Relaxed structures: P63/mmc WB2(0001) on Fm-3m Cu(111)

9 cells of WB2(0001) on 13 of Cu(111), with [2-1-10] along [3-41]; the film is strained by +0.9% and +0.9% in the plane and −0.4% along its normal. The learned potential PET-MAD placed the film on the substrate, for up to three pairs of terminations. DFT then relaxed up to 6 Å on each side of the interface, with the rest of the substrate held and the rest of the film rigid, and the same atoms of each slab alone.

The interface (72 B, 78 Cu and 36 W atoms), relaxed in r2SCAN+rVV10:
186
Lattice="-2.5239 8.7432 0 -6.3098 -6.5574 0 0 0 38.4" pbc="T T F"
Cu -6.309 -3.648 6.872
Cu -3.785 -3.648 6.872
Cu -7.571 -1.462 6.872
Cu -5.047 -1.462 6.872
Cu -2.523 -1.462 6.872
Cu -6.309 0.724 6.872
Cu -3.785 0.724 6.872
Cu -1.261 0.724 6.872
Cu -7.571 2.909 6.872
Cu -5.047 2.909 6.872
Cu -2.523 2.909 6.872
Cu -3.785 5.095 6.872
Cu -2.523 7.281 6.872
Cu -6.31 -5.106 8.899
Cu -5.048 -2.92 8.899
Cu -6.31 -0.734 8.899
Cu -3.786 -0.734 8.899
Cu -1.262 -0.734 8.899
Cu -7.572 1.452 8.899
Cu -5.048 1.452 8.899
Cu -2.524 1.452 8.899
Cu -6.31 3.638 8.899
Cu -3.786 3.638 8.899
Cu -1.262 3.638 8.899
Cu -5.048 5.823 8.899
Cu -2.524 5.823 8.899
Cu -5.043 -4.369 10.932
Cu -6.305 -2.184 10.932
Cu -3.781 -2.184 10.932
Cu -7.567 0.002 10.932
Cu -5.043 0.002 10.932
Cu -2.519 0.002 10.932
Cu -8.829 2.188 10.932
Cu -6.305 2.188 10.932
Cu -3.781 2.188 10.932
Cu -1.257 2.188 10.932
Cu -5.043 4.374 10.932
Cu -2.519 4.374 10.932
Cu -3.781 6.559 10.932
Cu -6.326 -3.646 12.97
Cu -3.775 -3.648 12.957
Cu -7.595 -1.445 13.002
Cu -5.071 -1.45 12.961
Cu -2.515 -1.427 12.957
Cu -6.315 0.735 13.028
Cu -3.789 0.755 12.972
Cu -1.254 0.755 12.997
Cu -7.566 2.921 13.025
Cu -5.038 2.909 12.999
Cu -2.526 2.927 12.982
Cu -3.772 5.108 12.967
Cu -2.523 7.305 13.025
Cu -5.05 -2.954 14.933
Cu -3.838 -0.693 14.941
Cu -5.009 5.87 14.932
Cu -2.555 1.498 15.045
Cu -1.27 3.622 15.039
Cu -3.75 3.673 15.037
Cu -6.262 -5.053 15.111
Cu -6.395 -0.783 15.066
Cu -1.286 -0.61 15.06
Cu -5.046 1.412 15.107
Cu -7.573 1.474 15.115
Cu -6.213 3.623 15.059
Cu -2.583 5.873 15.109
Cu -3.792 -2.186 16.787
Cu -6.198 -2.63 17.113
Cu -2.976 0.149 17.115
Cu -1.371 2.035 17.148
Cu -3.881 2.385 17.139
Cu -2.32 4.372 17.144
Cu -4.714 4.703 17.114
Cu -6.223 -6.394 17.196
Cu -4.609 -4.463 17.166
Cu -5.351 -0.342 17.174
Cu -7.777 0.024 17.199
Cu -6.23 2.015 17.194
Cu -3.953 7 17.165
W -5.969 -4.396 19.307
W -3.79 -2.141 19.263
W -6.781 -1.395 19.301
W -1.629 0.04 19.304
W -4.623 0.826 19.309
W -2.541 2.924 19.323
W -5.507 3.587 19.305
W -3.313 5.798 19.304
W -7.577 1.469 19.351
B -6.316 -6.058 20.84
B -4.224 -3.866 20.783
B -7.164 -3.132 20.814
B -2.105 -1.694 20.787
B -5.053 -0.946 20.79
B -8.004 -0.23 20.838
B -2.941 1.226 20.821
B -5.899 1.955 20.842
B -3.807 4.135 20.814
B -3.795 -2.168 21.413
B -5.897 -4.345 21.456
B -6.731 -1.436 21.455
B -1.689 0.004 21.459
B -4.63 0.74 21.461
B -7.583 1.469 21.49
B -2.535 2.931 21.471
B -5.491 3.665 21.456
B -3.385 5.839 21.455
W -6.321 -6.06 23.073
W -4.217 -3.872 23.062
W -7.16 -3.143 23.069
W -2.115 -1.693 23.058
W -5.057 -0.964 23.058
W -8.003 -0.235 23.073
W -2.953 1.22 23.065
W -5.896 1.952 23.072
W -3.8 4.138 23.069
B -5.899 -4.358 24.634
B -5.478 -2.658 24.634
B -3.796 -2.172 24.634
B -6.74 -1.444 24.634
B -3.375 -0.472 24.634
B -1.692 0.013 24.634
B -6.319 0.256 24.634
B -4.637 0.742 24.634
B -7.582 1.471 24.634
B -1.271 1.713 24.634
B -4.216 2.442 24.634
B -2.534 2.928 24.634
B -7.161 3.171 24.634
B -5.478 3.656 24.634
B -2.113 4.628 24.634
B -5.057 5.356 24.634
B -3.375 5.842 24.634
B -2.954 7.542 24.634
W -6.319 -6.058 26.214
W -4.216 -3.873 26.214
W -7.161 -3.144 26.214
W -2.113 -1.687 26.214
W -5.058 -0.958 26.214
W -8.002 -0.23 26.214
W -2.954 1.228 26.214
W -5.899 1.956 26.214
W -3.796 4.142 26.214
B -5.899 -4.361 27.774
B -3.796 -2.175 27.774
B -6.74 -1.446 27.774
B -1.693 0.011 27.774
B -4.637 0.74 27.774
B -7.582 1.468 27.774
B -2.534 2.925 27.774
B -5.479 3.654 27.774
B -3.375 5.84 27.774
B -6.319 -6.059 28.424
B -4.216 -3.873 28.424
B -7.16 -3.144 28.424
B -2.112 -1.687 28.424
B -5.057 -0.959 28.424
B -8.002 -0.23 28.424
B -2.954 1.227 28.424
B -5.898 1.956 28.424
B -3.795 4.142 28.424
W -5.896 -4.357 30.008
W -3.793 -2.171 30.008
W -6.737 -1.443 30.008
W -1.689 0.015 30.008
W -4.634 0.743 30.008
W -7.579 1.472 30.008
W -2.531 2.929 30.008
W -5.475 3.658 30.008
W -3.372 5.843 30.008
B -6.319 -6.06 31.575
B -4.216 -3.874 31.575
B -7.161 -3.145 31.575
B -5.478 -2.66 31.56
B -2.113 -1.688 31.575
B -5.057 -0.96 31.575
B -3.375 -0.474 31.56
B -8.002 -0.231 31.575
B -6.319 0.255 31.56
B -2.954 1.226 31.575
B -1.271 1.712 31.56
B -5.899 1.955 31.575
B -4.216 2.44 31.56
B -7.16 3.169 31.56
B -3.795 4.141 31.575
B -2.113 4.626 31.56
B -5.057 5.355 31.56
B -2.954 7.541 31.56

The strained slab of P63/mmc WB2(0001) alone (72 B and 36 W atoms), relaxed in r2SCAN+rVV10:
108
Lattice="-2.5239 8.7432 0 -6.3098 -6.5574 0 0 0 25.6" pbc="T T F"
W -5.901 -4.357 6.668
W -3.797 -2.171 6.668
W -6.742 -1.443 6.668
W -1.694 0.015 6.668
W -4.638 0.743 6.668
W -7.583 1.472 6.668
W -2.536 2.93 6.668
W -5.48 3.658 6.668
W -3.377 5.844 6.668
B -6.322 -6.061 8.146
B -4.219 -3.875 8.146
B -7.164 -3.146 8.146
B -2.116 -1.689 8.146
B -5.061 -0.96 8.146
B -8.005 -0.232 8.146
B -2.957 1.225 8.146
B -5.902 1.954 8.146
B -3.799 4.14 8.146
B -5.902 -4.362 8.785
B -3.799 -2.176 8.785
B -6.744 -1.448 8.785
B -1.696 0.009 8.785
B -4.64 0.738 8.785
B -7.585 1.467 8.785
B -2.537 2.924 8.785
B -5.482 3.652 8.785
B -3.378 5.838 8.785
W -6.325 -6.07 10.399
W -4.221 -3.884 10.4
W -7.166 -3.155 10.4
W -2.118 -1.698 10.4
W -5.063 -0.97 10.399
W -8.007 -0.241 10.399
W -2.959 1.216 10.399
W -5.904 1.945 10.4
W -3.801 4.131 10.4
B -5.903 -4.365 11.971
B -5.482 -2.665 11.971
B -3.8 -2.179 11.971
B -6.744 -1.451 11.971
B -3.379 -0.479 11.971
B -1.696 0.007 11.971
B -6.323 0.249 11.971
B -4.641 0.735 11.971
B -7.586 1.464 11.971
B -1.276 1.707 11.971
B -4.22 2.435 11.971
B -2.538 2.921 11.971
B -7.165 3.164 11.971
B -5.482 3.65 11.971
B -2.117 4.621 11.971
B -5.061 5.35 11.971
B -3.379 5.835 11.971
B -2.958 7.535 11.971
W -6.324 -6.065 13.55
W -4.22 -3.879 13.55
W -7.165 -3.151 13.55
W -2.117 -1.694 13.55
W -5.062 -0.965 13.55
W -8.006 -0.236 13.55
W -2.958 1.221 13.55
W -5.903 1.949 13.55
W -3.8 4.135 13.55
B -5.903 -4.367 15.11
B -3.8 -2.182 15.11
B -6.745 -1.453 15.11
B -1.697 0.004 15.11
B -4.641 0.733 15.11
B -7.586 1.461 15.11
B -2.538 2.919 15.11
B -5.483 3.647 15.11
B -3.379 5.833 15.11
B -6.323 -6.065 15.761
B -4.22 -3.88 15.761
B -7.164 -3.151 15.761
B -2.116 -1.694 15.761
B -5.061 -0.965 15.761
B -8.006 -0.237 15.761
B -2.958 1.22 15.761
B -5.902 1.949 15.761
B -3.799 4.135 15.761
W -5.9 -4.364 17.345
W -3.797 -2.178 17.345
W -6.741 -1.449 17.345
W -1.693 0.008 17.345
W -4.638 0.736 17.345
W -7.583 1.465 17.345
W -2.535 2.922 17.345
W -5.479 3.651 17.345
W -3.376 5.837 17.345
B -6.323 -6.067 18.912
B -4.22 -3.881 18.912
B -7.165 -3.152 18.912
B -5.482 -2.667 18.897
B -2.117 -1.695 18.912
B -5.061 -0.966 18.912
B -3.379 -0.481 18.897
B -8.006 -0.238 18.912
B -6.323 0.248 18.897
B -2.958 1.219 18.912
B -1.275 1.705 18.897
B -5.903 1.948 18.912
B -4.22 2.434 18.897
B -7.165 3.162 18.897
B -3.799 4.134 18.912
B -2.117 4.619 18.897
B -5.061 5.348 18.897
B -2.958 7.534 18.897

The interface (72 B, 78 Cu and 36 W atoms), relaxed in r2SCAN+rVV10:
186
Lattice="-2.5239 8.7432 0 -6.3098 -6.5574 0 0 0 38.4" pbc="T T F"
Cu -6.309 -3.648 7.02
Cu -3.785 -3.648 7.02
Cu -7.571 -1.462 7.02
Cu -5.047 -1.462 7.02
Cu -2.523 -1.462 7.02
Cu -6.309 0.724 7.02
Cu -3.785 0.724 7.02
Cu -1.261 0.724 7.02
Cu -7.571 2.909 7.02
Cu -5.047 2.909 7.02
Cu -2.523 2.909 7.02
Cu -3.785 5.095 7.02
Cu -2.523 7.281 7.02
Cu -6.31 -5.106 9.047
Cu -5.048 -2.92 9.047
Cu -6.31 -0.734 9.047
Cu -3.786 -0.734 9.047
Cu -1.262 -0.734 9.047
Cu -7.572 1.452 9.047
Cu -5.048 1.452 9.047
Cu -2.524 1.452 9.047
Cu -6.31 3.638 9.047
Cu -3.786 3.638 9.047
Cu -1.262 3.638 9.047
Cu -5.048 5.823 9.047
Cu -2.524 5.823 9.047
Cu -5.043 -4.369 11.08
Cu -6.305 -2.184 11.08
Cu -3.781 -2.184 11.08
Cu -7.567 0.002 11.08
Cu -5.043 0.002 11.08
Cu -2.519 0.002 11.08
Cu -8.829 2.188 11.08
Cu -6.305 2.188 11.08
Cu -3.781 2.188 11.08
Cu -1.257 2.188 11.08
Cu -5.043 4.374 11.08
Cu -2.519 4.374 11.08
Cu -3.781 6.559 11.08
Cu -6.315 -3.633 13.137
Cu -3.805 -3.63 13.133
Cu -7.578 -1.451 13.14
Cu -5.056 -1.442 13.137
Cu -2.534 -1.443 13.126
Cu -6.309 0.732 13.135
Cu -3.783 0.749 13.127
Cu -1.257 0.736 13.129
Cu -7.572 2.913 13.127
Cu -5.055 2.928 13.125
Cu -2.525 2.929 13.137
Cu -3.805 5.112 13.128
Cu -2.527 7.286 13.13
Cu -6.276 -5.091 15.175
Cu -5.065 -2.866 15.206
Cu -6.335 -0.728 15.214
Cu -3.8 -0.671 15.174
Cu -1.267 -0.72 15.169
Cu -7.575 1.441 15.187
Cu -5.049 1.483 15.177
Cu -2.492 1.484 15.184
Cu -6.308 3.658 15.174
Cu -3.788 3.656 15.179
Cu -1.24 3.657 15.216
Cu -2.556 5.815 15.182
Cu -5.081 5.857 15.178
Cu -4.957 -4.287 17.219
Cu -3.797 -2.062 17.222
Cu -2.517 0.032 17.218
Cu -5.156 0.072 17.227
Cu -8.827 2.181 17.202
Cu -6.348 2.227 17.215
Cu -3.783 2.159 17.202
Cu -1.151 2.16 17.246
Cu -5.018 4.38 17.202
Cu -3.823 6.543 17.213
Cu -7.68 -0.043 17.25
Cu -2.509 4.266 17.251
Cu -6.301 -2.154 17.481
B -2.93 -1.284 19.13
B -0.828 0.875 19.13
B -5.477 1.148 19.128
B -3.369 3.294 19.119
B -6.288 4.035 19.091
B -2.538 6.71 19.147
B -6.703 -3.988 19.212
B -5.019 -3.479 19.203
B -4.612 -1.767 19.208
B -7.589 -1.067 19.188
B -5.897 -0.553 19.186
B -3.779 1.611 19.24
B -8.408 1.856 19.248
B -1.676 3.775 19.189
B -2.519 0.4 19.28
B -6.729 2.344 19.268
B -4.625 4.523 19.258
B -4.207 6.218 19.259
W -5.454 -5.182 20.803
W -3.358 -3.012 20.801
W -6.305 -2.277 20.78
W -1.253 -0.82 20.804
W -4.212 -0.089 20.799
W -7.145 0.64 20.798
W -2.103 2.099 20.801
W -5.045 2.826 20.807
W -2.937 4.998 20.795
B -5.041 -3.487 22.349
B -2.94 -1.3 22.342
B -5.883 -0.571 22.35
B -0.833 0.884 22.342
B -3.78 1.615 22.349
B -1.675 3.799 22.349
B -2.518 6.71 22.344
B -6.722 2.34 22.351
B -4.623 4.526 22.35
B -5.464 -5.193 22.985
B -3.361 -3.006 22.985
B -6.304 -2.277 22.984
B -1.257 -0.821 22.983
B -4.2 -0.092 22.984
B -7.146 0.636 22.984
B -2.097 2.094 22.985
B -5.042 2.822 22.983
B -2.939 5.01 22.985
W -5.042 -3.49 24.577
W -2.939 -1.304 24.577
W -5.884 -0.575 24.577
W -0.836 0.882 24.577
W -3.78 1.611 24.577
W -6.725 2.339 24.577
W -1.677 3.796 24.577
W -4.622 4.525 24.577
W -2.518 6.711 24.577
B -5.463 -5.19 26.157
B -6.725 -3.975 26.157
B -3.36 -3.004 26.157
B -6.304 -2.276 26.157
B -4.622 -1.79 26.157
B -7.566 -1.061 26.157
B -1.256 -0.818 26.157
B -4.201 -0.09 26.157
B -2.518 0.396 26.157
B -7.145 0.639 26.157
B -5.463 1.125 26.157
B -8.408 1.853 26.157
B -2.098 2.096 26.157
B -5.042 2.825 26.157
B -3.36 3.31 26.157
B -6.304 4.039 26.157
B -2.939 5.01 26.157
B -4.201 6.225 26.157
W -5.042 -3.491 27.716
W -2.938 -1.305 27.716
W -5.883 -0.576 27.716
W -0.835 0.881 27.716
W -3.78 1.61 27.716
W -6.724 2.338 27.716
W -1.677 3.795 27.716
W -4.621 4.524 27.716
W -2.518 6.71 27.716
B -5.462 -5.19 29.311
B -3.358 -3.004 29.311
B -6.303 -2.275 29.311
B -1.255 -0.818 29.311
B -4.2 -0.09 29.311
B -7.144 0.639 29.311
B -2.096 2.096 29.311
B -5.041 2.825 29.311
B -2.938 5.011 29.311
B -5.04 -3.49 29.959
B -2.937 -1.304 29.959
B -5.882 -0.575 29.959
B -0.834 0.882 29.959
B -3.778 1.611 29.959
B -6.723 2.339 29.959
B -1.675 3.796 29.959
B -4.62 4.525 29.959
B -2.516 6.711 29.959
W -5.461 -5.189 31.44
W -3.358 -3.003 31.44
W -6.302 -2.275 31.44
W -1.254 -0.817 31.44
W -4.199 -0.089 31.44
W -7.144 0.64 31.44
W -2.096 2.097 31.44
W -5.04 2.826 31.44
W -2.937 5.011 31.44

The strained slab of P63/mmc WB2(0001) alone (72 B and 36 W atoms), relaxed in r2SCAN+rVV10:
108
Lattice="-2.5239 8.7432 0 -6.3098 -6.5574 0 0 0 25.6" pbc="T T F"
B -6.723 -3.982 6.669
B -5.041 -3.496 6.674
B -4.62 -1.796 6.669
B -2.937 -1.31 6.674
B -7.564 -1.068 6.669
B -5.882 -0.582 6.674
B -2.517 0.39 6.669
B -0.834 0.875 6.674
B -5.461 1.118 6.669
B -3.779 1.604 6.674
B -8.406 1.847 6.669
B -6.723 2.333 6.674
B -3.358 3.304 6.669
B -1.675 3.79 6.674
B -6.302 4.032 6.669
B -4.62 4.518 6.674
B -4.199 6.218 6.669
B -2.517 6.704 6.674
W -5.462 -5.198 8.265
W -3.358 -3.013 8.265
W -6.303 -2.284 8.265
W -1.255 -0.827 8.265
W -4.2 -0.098 8.265
W -7.144 0.63 8.265
W -2.096 2.088 8.265
W -5.041 2.816 8.265
W -2.938 5.002 8.265
B -5.041 -3.498 9.836
B -2.938 -1.312 9.836
B -5.882 -0.583 9.836
B -0.834 0.874 9.836
B -3.779 1.602 9.836
B -6.723 2.331 9.836
B -1.676 3.788 9.836
B -4.62 4.517 9.836
B -2.517 6.703 9.836
B -5.462 -5.198 10.456
B -3.358 -3.012 10.456
B -6.303 -2.284 10.456
B -1.255 -0.827 10.456
B -4.199 -0.098 10.456
B -7.144 0.631 10.456
B -2.096 2.088 10.456
B -5.041 2.816 10.456
B -2.938 5.002 10.456
W -5.041 -3.499 12.049
W -2.938 -1.313 12.049
W -5.882 -0.585 12.049
W -0.835 0.872 12.049
W -3.779 1.601 12.049
W -6.724 2.33 12.049
W -1.676 3.787 12.049
W -4.62 4.516 12.049
W -2.517 6.701 12.049
B -5.462 -5.2 13.629
B -6.724 -3.985 13.629
B -3.358 -3.014 13.629
B -6.303 -2.285 13.629
B -4.62 -1.799 13.629
B -7.565 -1.071 13.629
B -1.255 -0.828 13.629
B -4.2 -0.099 13.629
B -2.517 0.386 13.629
B -7.144 0.629 13.629
B -5.462 1.115 13.629
B -8.406 1.844 13.629
B -2.096 2.086 13.629
B -5.041 2.815 13.629
B -3.358 3.301 13.629
B -6.303 4.029 13.629
B -2.938 5.001 13.629
B -4.2 6.215 13.629
W -5.04 -3.5 15.188
W -2.937 -1.314 15.188
W -5.882 -0.586 15.188
W -0.834 0.871 15.188
W -3.779 1.6 15.188
W -6.723 2.329 15.188
W -1.675 3.786 15.188
W -4.62 4.514 15.188
W -2.517 6.7 15.188
B -5.46 -5.199 16.783
B -3.357 -3.014 16.783
B -6.302 -2.285 16.783
B -1.254 -0.828 16.783
B -4.198 -0.099 16.783
B -7.143 0.629 16.783
B -2.095 2.087 16.783
B -5.04 2.815 16.783
B -2.936 5.001 16.783
B -5.039 -3.499 17.431
B -2.936 -1.313 17.431
B -5.88 -0.585 17.431
B -0.832 0.872 17.431
B -3.777 1.601 17.431
B -6.722 2.33 17.431
B -1.674 3.787 17.431
B -4.618 4.516 17.431
B -2.515 6.701 17.431
W -5.46 -5.199 18.912
W -3.356 -3.013 18.912
W -6.301 -2.284 18.912
W -1.253 -0.827 18.912
W -4.198 -0.098 18.912
W -7.142 0.63 18.912
W -2.094 2.087 18.912
W -5.039 2.816 18.912
W -2.936 5.002 18.912
